Relaxed structures: Fdd2 Sr3P4(110) on Pmn21 Cu2ZnSiS4(010)

2 cells of Sr3P4(110) on 3 of Cu2ZnSiS4(010), with [001] along [001]; the film is strained by +4.5% and −2.8% in the plane and −0.2% along its normal. The learned potential PET-MAD placed the film on the substrate, for up to three pairs of terminations. DFT then relaxed up to 6 Å on each side of the interface, with the rest of the substrate held and the rest of the film rigid, and the same atoms of each slab alone.

The interface (36 Cu, 64 P, 72 S, 18 Si, 48 Sr and 18 Zn atoms), relaxed in r2SCAN+rVV10:
256
Lattice="6.0986 0 0 0 21.849 0 0 0 53.76" pbc="T T F"
S 0.712 1.728 6.717
S 0.714 5.562 6.716
S 0.712 9.011 6.717
S 0.714 12.845 6.716
S 0.712 16.294 6.717
S 0.714 20.128 6.716
Cu 2.787 1.819 7.407
Cu 2.786 5.462 7.41
Cu 2.787 9.102 7.407
Cu 2.786 12.744 7.41
Cu 2.787 16.384 7.407
Cu 2.786 20.027 7.41
S 4.014 0 7.736
S 4.014 7.283 7.736
S 4.014 14.566 7.736
Si 0.075 0.003 7.801
Si 0.075 7.286 7.801
Si 0.075 14.569 7.801
Zn 0.134 3.647 7.939
Zn 0.134 10.93 7.939
Zn 0.134 18.213 7.939
S 3.852 3.641 8.079
S 3.852 10.924 8.079
S 3.852 18.207 8.079
S 0.755 0.004 9.851
Zn 3.095 0.002 9.897
S 0.755 7.287 9.851
Zn 3.095 7.285 9.897
S 0.755 14.57 9.851
Zn 3.095 14.568 9.897
S 0.959 3.643 10.121
Si 3.098 3.643 10.079
S 0.959 10.926 10.121
Si 3.098 10.926 10.079
S 0.959 18.209 10.121
Si 3.098 18.209 10.079
Cu 6.093 1.79 11.035
Cu 6.092 5.499 11.033
Cu 6.093 9.073 11.035
Cu 6.092 12.782 11.033
Cu 6.093 16.356 11.035
Cu 6.092 20.065 11.033
S 3.828 1.901 11.098
S 3.828 5.387 11.097
S 3.828 9.184 11.098
S 3.828 12.67 11.097
S 3.828 16.468 11.098
S 3.828 19.953 11.097
S 0.771 1.729 13.196
Cu 3.031 1.84 13.239
Cu 3.031 5.443 13.239
S 0.771 5.554 13.196
S 0.771 9.012 13.196
Cu 3.031 9.123 13.239
Cu 3.031 12.726 13.239
S 0.771 12.837 13.196
S 0.771 16.295 13.196
Cu 3.031 16.406 13.239
Cu 3.031 20.009 13.239
S 0.771 20.12 13.196
Si 0.045 0 14.242
S 4.003 0 14.179
Si 0.045 7.283 14.242
S 4.003 7.283 14.179
Si 0.045 14.566 14.242
S 4.003 14.566 14.179
Zn 0.037 3.641 14.361
S 3.802 3.641 14.41
Zn 0.037 10.924 14.361
S 3.802 10.924 14.41
Zn 0.037 18.207 14.361
S 3.802 18.207 14.41
S 0.752 0 16.256
Zn 3.087 0 16.305
S 0.752 7.283 16.256
Zn 3.087 7.283 16.305
S 0.752 14.566 16.256
Zn 3.087 14.566 16.305
Si 3.094 3.641 16.424
Si 3.094 10.924 16.424
Si 3.094 18.207 16.424
S 0.954 3.641 16.487
S 0.954 10.924 16.487
S 0.954 18.207 16.487
Cu 6.08 1.802 17.426
Cu 6.08 5.481 17.426
Cu 6.08 9.085 17.426
Cu 6.08 12.764 17.426
Cu 6.08 16.368 17.426
Cu 6.08 20.047 17.426
S 3.82 1.912 17.47
S 3.82 5.37 17.47
S 3.82 9.195 17.47
S 3.82 12.653 17.47
S 3.82 16.478 17.47
S 3.82 19.936 17.47
S 0.787 1.657 19.548
S 0.801 5.619 19.519
S 0.774 12.801 19.548
S 0.781 16.343 19.531
Cu 3.044 1.818 19.632
Cu 3.046 5.463 19.616
S 0.768 9.047 19.606
Cu 3.031 9.133 19.63
Cu 3.042 12.73 19.636
Cu 3.043 16.405 19.625
Cu 3.036 19.967 19.643
S 0.764 20.081 19.643
Zn 0.014 3.646 20.499
Si 0.068 14.577 20.512
Si 0.076 7.295 20.648
S 4.029 7.292 20.553
S 4.02 14.572 20.574
S 3.986 21.822 20.591
Si 0.027 21.832 20.664
S 3.809 3.655 20.753
Zn 0.021 10.944 20.811
S 3.779 10.922 20.836
Zn 0.064 18.162 20.847
S 3.823 18.174 20.865
S 0.851 14.629 22.453
S 0.951 3.736 22.553
S 0.728 0.064 22.719
S 0.785 7.207 22.664
Zn 3.141 7.309 22.664
Zn 3.176 14.579 22.748
Zn 3.082 21.834 22.738
Si 3.056 3.63 22.764
Si 3.11 10.913 22.876
Si 3.145 18.22 22.892
S 0.942 10.99 22.977
S 0.995 18.098 23.012
Cu 5.948 9.099 23.357
Cu 5.963 19.962 23.402
Cu 6.092 1.976 23.746
S 3.75 1.915 23.835
Cu 0.008 12.916 23.77
S 3.656 5.36 23.939
S 3.811 9.177 23.948
S 3.818 12.633 23.902
S 3.813 19.947 23.979
Cu 5.601 15.399 24.136
S 3.698 16.5 24.099
Cu 5.595 4.382 24.292
P 0.654 3.11 25.713
P 0.603 14.128 25.652
Sr 1.355 6.013 26.057
Sr 1.22 17.021 26.078
Sr 5.327 0.484 26.316
Sr 5.373 11.382 26.272
P 0.917 8.894 27.075
P 0.863 19.862 27.123
P 2.238 10.662 27.207
P 2.216 21.605 27.184
P 5.248 3.413 27.31
P 5.211 14.365 27.278
Sr 2.32 2.717 28.133
Sr 2.293 13.65 28.065
Sr 3.899 8.385 28.238
Sr 3.87 19.308 28.218
P 2.422 5.843 28.835
P 2.388 16.778 28.832
P 0.87 7.475 28.859
P 0.849 18.418 28.895
P 5.386 12.937 29.016
P 5.391 2.008 29.061
Sr 5.468 4.994 29.883
Sr 5.45 15.916 29.878
Sr 0.901 10.375 29.967
Sr 0.89 21.302 29.983
P 0.779 2.369 30.731
P 0.769 13.297 30.695
P 3.832 9.583 31.007
P 3.829 20.508 31.003
Sr 3.931 1.596 31.673
Sr 2.387 6.964 31.747
Sr 3.931 12.52 31.673
Sr 2.387 17.888 31.747
P 3.906 4.488 32.706
P 5.344 6.19 32.683
P 2.378 9.918 32.664
P 3.906 15.412 32.706
P 5.344 17.114 32.683
P 2.378 20.843 32.664
Sr 0.805 3.762 33.575
Sr 5.381 9.217 33.573
Sr 0.805 14.687 33.575
Sr 5.381 20.142 33.573
P 3.911 3.029 34.443
P 3.911 13.953 34.443
P 5.347 1.327 34.454
P 2.377 8.526 34.476
P 5.347 12.252 34.454
P 2.377 19.451 34.476
Sr 2.386 0.553 35.394
Sr 2.386 11.477 35.394
Sr 3.931 5.924 35.473
Sr 3.931 16.848 35.473
P 3.818 8.87 36.16
P 3.818 19.794 36.16
P 0.771 5.167 36.484
P 0.771 16.091 36.484
Sr 5.437 2.557 37.246
Sr 0.882 8.114 37.172
Sr 5.437 13.481 37.246
Sr 0.882 19.038 37.172
P 0.857 0.081 38.205
P 2.295 1.783 38.182
P 5.428 5.511 38.163
P 0.857 11.006 38.205
P 2.295 12.708 38.182
P 5.428 16.436 38.163
Sr 2.332 4.81 39.072
Sr 3.855 10.28 39.073
Sr 2.332 15.735 39.072
Sr 3.855 21.204 39.073
P 0.861 9.547 39.942
P 0.861 20.471 39.942
P 5.426 4.12 39.975
P 2.298 7.845 39.953
P 5.426 15.044 39.975
P 2.298 18.769 39.953
Sr 5.436 7.071 40.893
Sr 5.436 17.995 40.893
Sr 0.882 1.517 40.972
Sr 0.882 12.441 40.972
P 0.768 4.463 41.659
P 0.768 15.388 41.659
P 3.863 0.776 41.942
P 3.863 11.7 41.942
Sr 3.956 3.694 42.683
Sr 2.382 9.119 42.723
Sr 3.956 14.619 42.683
Sr 2.382 20.044 42.723
P 2.376 1.116 43.601
P 2.376 12.041 43.601
P 3.902 6.616 43.705
P 3.902 17.541 43.705
P 5.417 8.274 43.774
P 5.417 19.199 43.774
Sr 0.82 5.739 44.361
Sr 0.82 16.663 44.361
Sr 5.341 0.472 44.647
Sr 5.341 11.396 44.647
P 2.201 10.639 45.432
P 2.201 21.564 45.432
P 5.316 3.519 45.52
P 3.909 5.249 45.528
P 5.316 14.443 45.52
P 3.909 16.173 45.528
Sr 2.441 2.619 46.317
Sr 3.882 8.22 46.317
Sr 2.441 13.544 46.317
Sr 3.882 19.145 46.317
P 3.598 0.064 47.105
P 3.598 10.989 47.105

The strained slab of Fdd2 Sr3P4(110) alone (64 P and 48 Sr atoms), relaxed in r2SCAN+rVV10:
112
Lattice="6.0986 0 0 0 21.849 0 0 0 35.84" pbc="T T F"
P 0.535 3.099 7.137
P 0.536 14.024 7.137
Sr 5.456 0.533 7.897
Sr 0.782 5.856 7.913
Sr 5.455 11.458 7.897
Sr 0.785 16.78 7.913
P 0.814 8.836 8.722
P 2.218 10.562 8.704
P 0.817 19.761 8.722
P 2.22 21.486 8.704
P 5.227 3.419 8.794
P 5.228 14.345 8.794
Sr 2.252 2.69 9.604
Sr 2.252 13.614 9.605
Sr 3.832 8.356 9.877
Sr 3.834 19.279 9.877
P 2.336 5.812 10.44
P 2.337 16.737 10.441
P 0.812 7.464 10.536
P 0.813 18.388 10.536
P 5.389 2.04 10.625
P 5.388 12.966 10.625
Sr 5.394 4.941 11.508
Sr 5.395 15.865 11.508
Sr 0.873 10.385 11.554
Sr 0.874 21.31 11.554
P 0.782 2.357 12.315
P 0.781 13.281 12.315
P 3.796 9.593 12.605
P 3.796 20.517 12.605
Sr 3.897 1.608 13.271
Sr 2.353 6.976 13.345
Sr 3.897 12.533 13.271
Sr 2.353 17.9 13.345
P 3.871 4.5 14.304
P 5.31 6.202 14.281
P 2.344 9.931 14.261
P 3.871 15.425 14.304
P 5.31 17.127 14.281
P 2.344 20.855 14.261
Sr 0.771 3.775 15.172
Sr 5.347 9.23 15.171
Sr 0.771 14.699 15.172
Sr 5.347 20.154 15.171
P 3.876 3.041 16.041
P 3.876 13.966 16.041
P 5.313 1.34 16.052
P 2.342 8.539 16.073
P 5.313 12.264 16.052
P 2.342 19.463 16.073
Sr 2.352 0.565 16.992
Sr 2.352 11.49 16.992
Sr 3.897 5.936 17.071
Sr 3.897 16.86 17.071
P 3.783 8.882 17.758
P 3.783 19.807 17.758
P 0.737 5.179 18.082
P 0.737 16.104 18.082
Sr 5.402 2.569 18.844
Sr 0.848 8.126 18.769
Sr 5.402 13.494 18.844
Sr 0.848 19.05 18.769
P 0.822 0.093 19.802
P 2.26 1.795 19.78
P 5.393 5.524 19.76
P 0.822 11.018 19.802
P 2.26 12.72 19.78
P 5.393 16.448 19.76
Sr 2.297 4.823 20.669
Sr 3.82 10.292 20.671
Sr 2.297 15.747 20.669
Sr 3.82 21.217 20.671
P 0.827 9.559 21.54
P 0.827 20.483 21.54
P 5.392 4.132 21.572
P 2.264 7.857 21.551
P 5.392 15.056 21.572
P 2.264 18.782 21.551
Sr 5.401 7.083 22.491
Sr 5.401 18.007 22.491
Sr 0.848 1.529 22.57
Sr 0.848 12.454 22.57
P 0.734 4.475 23.257
P 0.734 15.4 23.257
P 3.828 0.788 23.539
P 3.828 11.712 23.539
Sr 3.921 3.707 24.28
Sr 2.348 9.132 24.321
Sr 3.921 14.631 24.28
Sr 2.348 20.056 24.321
P 2.342 1.129 25.198
P 2.342 12.053 25.198
P 3.868 6.629 25.302
P 3.868 17.553 25.302
P 5.383 8.287 25.372
P 5.383 19.211 25.372
Sr 0.785 5.751 25.959
Sr 0.785 16.675 25.959
Sr 5.307 0.484 26.244
Sr 5.307 11.409 26.244
P 2.167 10.652 27.03
P 2.167 21.576 27.03
P 5.282 3.531 27.117
P 3.874 5.261 27.126
P 5.282 14.455 27.117
P 3.874 16.186 27.126
Sr 2.407 2.631 27.914
Sr 3.848 8.233 27.915
Sr 2.407 13.556 27.914
Sr 3.848 19.157 27.915
P 3.564 0.077 28.703
P 3.564 11.001 28.703
